Relaxed structures from a DFT study of NO adsorbed on Pt(111)

They can include metastable forms and reference structures, such as a clean host or a free molecule. Learned potentials proposed many of the starting structures, and made any amorphous part.

A slab (NOPt76), relaxed in rev-vdW-DF2 with the first 38 atoms held:
78
Lattice="12.1874 0 0 -6.0937 10.5546 0 0 0 22.5" pbc="T T F"
Pt 0 0 6
Pt 4.811 0.555 6
Pt 9.622 1.111 6
Pt 2.245 1.667 6
Pt 7.056 2.222 6
Pt -0.321 2.777 6
Pt 4.49 3.333 6
Pt 9.301 3.889 6
Pt 1.924 4.444 6
Pt 6.735 5 6
Pt -0.641 5.555 6
Pt 4.169 6.111 6
Pt -3.207 6.666 6
Pt 1.604 7.222 6
Pt 6.414 7.777 6
Pt -0.962 8.333 6
Pt 3.849 8.888 6
Pt -3.528 9.444 6
Pt 1.283 9.999 6
Pt 3.207 0.37 8.283
Pt 8.018 0.926 8.283
Pt 0.641 1.481 8.283
Pt 5.452 2.037 8.283
Pt 10.263 2.592 8.283
Pt 2.886 3.148 8.283
Pt 7.697 3.703 8.283
Pt 0.321 4.259 8.283
Pt 5.132 4.814 8.283
Pt -2.245 5.37 8.283
Pt 2.566 5.925 8.283
Pt 7.377 6.481 8.283
Pt 0 7.036 8.283
Pt 4.811 7.592 8.283
Pt -2.566 8.147 8.283
Pt 2.245 8.703 8.283
Pt -5.132 9.258 8.283
Pt -0.321 9.814 8.283
Pt 4.49 10.369 8.283
Pt 1.611 0.18 10.535
Pt 6.415 0.74 10.533
Pt 3.849 1.849 10.535
Pt 8.662 2.408 10.536
Pt 6.084 3.52 10.536
Pt 8.339 5.182 10.536
Pt 5.765 6.292 10.532
Pt 3.209 7.409 10.536
Pt -4.158 7.953 10.533
Pt 0.646 8.514 10.536
Pt 5.458 9.082 10.534
Pt -1.917 9.614 10.537
Pt 2.898 10.194 10.539
Pt 11.245 1.326 10.575
Pt 1.282 2.968 10.57
Pt -1.271 4.072 10.568
Pt 3.497 4.625 10.575
Pt 0.962 5.73 10.569
Pt -1.582 6.82 10.575
Pt 4.828 0.556 12.833
Pt 9.62 1.116 12.837
Pt 2.287 1.623 12.821
Pt 7.051 2.223 12.828
Pt 4.509 3.329 12.838
Pt 9.253 3.89 12.821
Pt 6.731 5.013 12.83
Pt 4.19 6.128 12.835
Pt -3.218 6.676 12.838
Pt 1.634 7.28 12.819
Pt 6.425 7.781 12.823
Pt -0.954 8.352 12.839
Pt 3.867 8.902 12.83
Pt -3.516 9.435 12.835
Pt 1.288 10.021 12.829
Pt -6.078 10.544 12.833
Pt -0.34 2.716 12.945
Pt 2.004 4.459 12.942
Pt -0.678 5.62 12.941
N 0.329 4.269 14.146
O 0.328 4.268 15.35

A slab (NOPt76), relaxed in rev-vdW-DF2 with the first 38 atoms held:
78
Lattice="12.1874 0 0 -6.0937 10.5546 0 0 0 22.5" pbc="T T F"
Pt 0 0 6
Pt 4.811 0.555 6
Pt 9.622 1.111 6
Pt 2.245 1.667 6
Pt 7.056 2.222 6
Pt -0.321 2.777 6
Pt 4.49 3.333 6
Pt 9.301 3.889 6
Pt 1.924 4.444 6
Pt 6.735 5 6
Pt -0.641 5.555 6
Pt 4.169 6.111 6
Pt -3.207 6.666 6
Pt 1.604 7.222 6
Pt 6.414 7.777 6
Pt -0.962 8.333 6
Pt 3.849 8.888 6
Pt -3.528 9.444 6
Pt 1.283 9.999 6
Pt 3.207 0.37 8.283
Pt 8.018 0.926 8.283
Pt 0.641 1.481 8.283
Pt 5.452 2.037 8.283
Pt 10.263 2.592 8.283
Pt 2.886 3.148 8.283
Pt 7.697 3.703 8.283
Pt 0.321 4.259 8.283
Pt 5.132 4.814 8.283
Pt -2.245 5.37 8.283
Pt 2.566 5.925 8.283
Pt 7.377 6.481 8.283
Pt 0 7.036 8.283
Pt 4.811 7.592 8.283
Pt -2.566 8.147 8.283
Pt 2.245 8.703 8.283
Pt -5.132 9.258 8.283
Pt -0.321 9.814 8.283
Pt 4.49 10.369 8.283
Pt 1.591 0.189 10.537
Pt 3.847 1.851 10.536
Pt 1.272 2.961 10.533
Pt -1.284 4.079 10.537
Pt 3.536 4.623 10.534
Pt 8.34 5.183 10.537
Pt 0.964 5.751 10.536
Pt 5.778 6.284 10.538
Pt -1.595 6.863 10.54
Pt 3.211 7.405 10.536
Pt -4.171 7.963 10.534
Pt 5.45 9.072 10.536
Pt -1.924 9.632 10.537
Pt 6.423 0.741 10.569
Pt 11.192 1.294 10.576
Pt 8.657 2.4 10.569
Pt 6.112 3.49 10.575
Pt 0.658 8.55 10.576
Pt 2.882 10.192 10.571
Pt 0.013 0.001 12.84
Pt 4.757 0.562 12.822
Pt 2.235 1.685 12.832
Pt -0.305 2.801 12.838
Pt 4.474 3.349 12.839
Pt 9.326 3.953 12.821
Pt 1.929 4.453 12.825
Pt 6.738 5.024 12.84
Pt -0.629 5.574 12.832
Pt 4.176 6.107 12.836
Pt -3.207 6.694 12.831
Pt 1.614 7.216 12.835
Pt 6.426 7.783 12.834
Pt -0.97 8.342 12.839
Pt 3.884 8.85 12.823
Pt -3.538 9.449 12.83
Pt 9.697 1.133 12.944
Pt 7.015 2.291 12.938
Pt 1.256 9.943 12.946
N 8.021 0.942 14.146
O 8.018 0.943 15.351

A slab (NOPt76), relaxed in rev-vdW-DF2 with the first 38 atoms held:
78
Lattice="12.1874 0 0 -6.0937 10.5546 0 0 0 22.5" pbc="T T F"
Pt 0 0 6
Pt 4.811 0.555 6
Pt 9.622 1.111 6
Pt 2.245 1.667 6
Pt 7.056 2.222 6
Pt -0.321 2.777 6
Pt 4.49 3.333 6
Pt 9.301 3.889 6
Pt 1.924 4.444 6
Pt 6.735 5 6
Pt -0.641 5.555 6
Pt 4.169 6.111 6
Pt -3.207 6.666 6
Pt 1.604 7.222 6
Pt 6.414 7.777 6
Pt -0.962 8.333 6
Pt 3.849 8.888 6
Pt -3.528 9.444 6
Pt 1.283 9.999 6
Pt 3.207 0.37 8.283
Pt 8.018 0.926 8.283
Pt 0.641 1.481 8.283
Pt 5.452 2.037 8.283
Pt 10.263 2.592 8.283
Pt 2.886 3.148 8.283
Pt 7.697 3.703 8.283
Pt 0.321 4.259 8.283
Pt 5.132 4.814 8.283
Pt -2.245 5.37 8.283
Pt 2.566 5.925 8.283
Pt 7.377 6.481 8.283
Pt 0 7.036 8.283
Pt 4.811 7.592 8.283
Pt -2.566 8.147 8.283
Pt 2.245 8.703 8.283
Pt -5.132 9.258 8.283
Pt -0.321 9.814 8.283
Pt 4.49 10.369 8.283
Pt 1.609 0.188 10.539
Pt 11.223 1.297 10.537
Pt 1.288 2.962 10.539
Pt -1.28 4.073 10.53
Pt 0.972 5.739 10.536
Pt -1.604 6.846 10.537
Pt 3.211 7.405 10.53
Pt -4.169 7.96 10.539
Pt 0.644 8.523 10.537
Pt 5.455 9.069 10.537
Pt -1.921 9.629 10.53
Pt 2.888 10.186 10.538
Pt 6.423 0.757 10.564
Pt 3.861 1.865 10.563
Pt 8.647 2.407 10.564
Pt 6.098 3.518 10.569
Pt 3.543 4.616 10.564
Pt 8.326 5.179 10.562
Pt 5.784 6.28 10.563
Pt 0.006 0.01 12.831
Pt 4.798 0.512 12.822
Pt 9.642 1.114 12.836
Pt 2.243 1.669 12.835
Pt -0.301 2.781 12.833
Pt 9.365 3.901 12.822
Pt 1.923 4.458 12.837
Pt -0.622 5.57 12.833
Pt 4.143 6.166 12.822
Pt -3.193 6.677 12.832
Pt 1.602 7.232 12.836
Pt 6.416 7.8 12.835
Pt -0.95 8.327 12.829
Pt 3.853 8.908 12.835
Pt -3.529 9.446 12.831
Pt 1.294 9.998 12.836
Pt 4.455 3.334 12.947
Pt 6.761 5.052 12.946
Pt 7.091 2.194 12.95
N 6.103 3.529 14.199
O 6.103 3.529 15.398

A slab (NOPt76), relaxed in rev-vdW-DF2 with the first 38 atoms held:
78
Lattice="12.1874 0 0 -6.0937 10.5546 0 0 0 22.5" pbc="T T F"
Pt 0 0 6
Pt 4.811 0.555 6
Pt 9.622 1.111 6
Pt 2.245 1.667 6
Pt 7.056 2.222 6
Pt -0.321 2.777 6
Pt 4.49 3.333 6
Pt 9.301 3.889 6
Pt 1.924 4.444 6
Pt 6.735 5 6
Pt -0.641 5.555 6
Pt 4.169 6.111 6
Pt -3.207 6.666 6
Pt 1.604 7.222 6
Pt 6.414 7.777 6
Pt -0.962 8.333 6
Pt 3.849 8.888 6
Pt -3.528 9.444 6
Pt 1.283 9.999 6
Pt 3.207 0.37 8.283
Pt 8.018 0.926 8.283
Pt 0.641 1.481 8.283
Pt 5.452 2.037 8.283
Pt 10.263 2.592 8.283
Pt 2.886 3.148 8.283
Pt 7.697 3.703 8.283
Pt 0.321 4.259 8.283
Pt 5.132 4.814 8.283
Pt -2.245 5.37 8.283
Pt 2.566 5.925 8.283
Pt 7.377 6.481 8.283
Pt 0 7.036 8.283
Pt 4.811 7.592 8.283
Pt -2.566 8.147 8.283
Pt 2.245 8.703 8.283
Pt -5.132 9.258 8.283
Pt -0.321 9.814 8.283
Pt 4.49 10.369 8.283
Pt 1.606 0.177 10.535
Pt 6.416 0.728 10.536
Pt 11.218 1.293 10.535
Pt 8.652 2.403 10.535
Pt 1.281 2.955 10.535
Pt -1.299 4.071 10.538
Pt 0.965 5.73 10.536
Pt -1.604 6.835 10.531
Pt -4.164 7.952 10.535
Pt 0.658 8.498 10.537
Pt 5.448 9.069 10.533
Pt -1.919 9.616 10.53
Pt 2.887 10.17 10.535
Pt 3.859 1.862 10.568
Pt 6.091 3.527 10.578
Pt 3.542 4.63 10.578
Pt 8.305 5.177 10.587
Pt 5.773 6.288 10.551
Pt 3.232 7.373 10.586
Pt 12.173 0.016 12.833
Pt 4.828 0.472 12.837
Pt 9.615 1.115 12.836
Pt 2.19 1.625 12.839
Pt 7.068 2.191 12.809
Pt -0.343 2.775 12.831
Pt 9.296 3.884 12.843
Pt 1.9 4.429 12.811
Pt -0.639 5.549 12.831
Pt -3.169 6.681 12.841
Pt 1.617 7.205 12.844
Pt 6.447 7.848 12.803
Pt -0.943 8.308 12.828
Pt 3.849 8.926 12.844
Pt -3.514 9.44 12.835
Pt 1.295 9.972 12.837
Pt 4.417 3.143 12.862
Pt 6.774 5.052 12.948
Pt 4.186 6.17 12.948
N 5.308 5.212 14.367
O 4.847 4.14 14.792
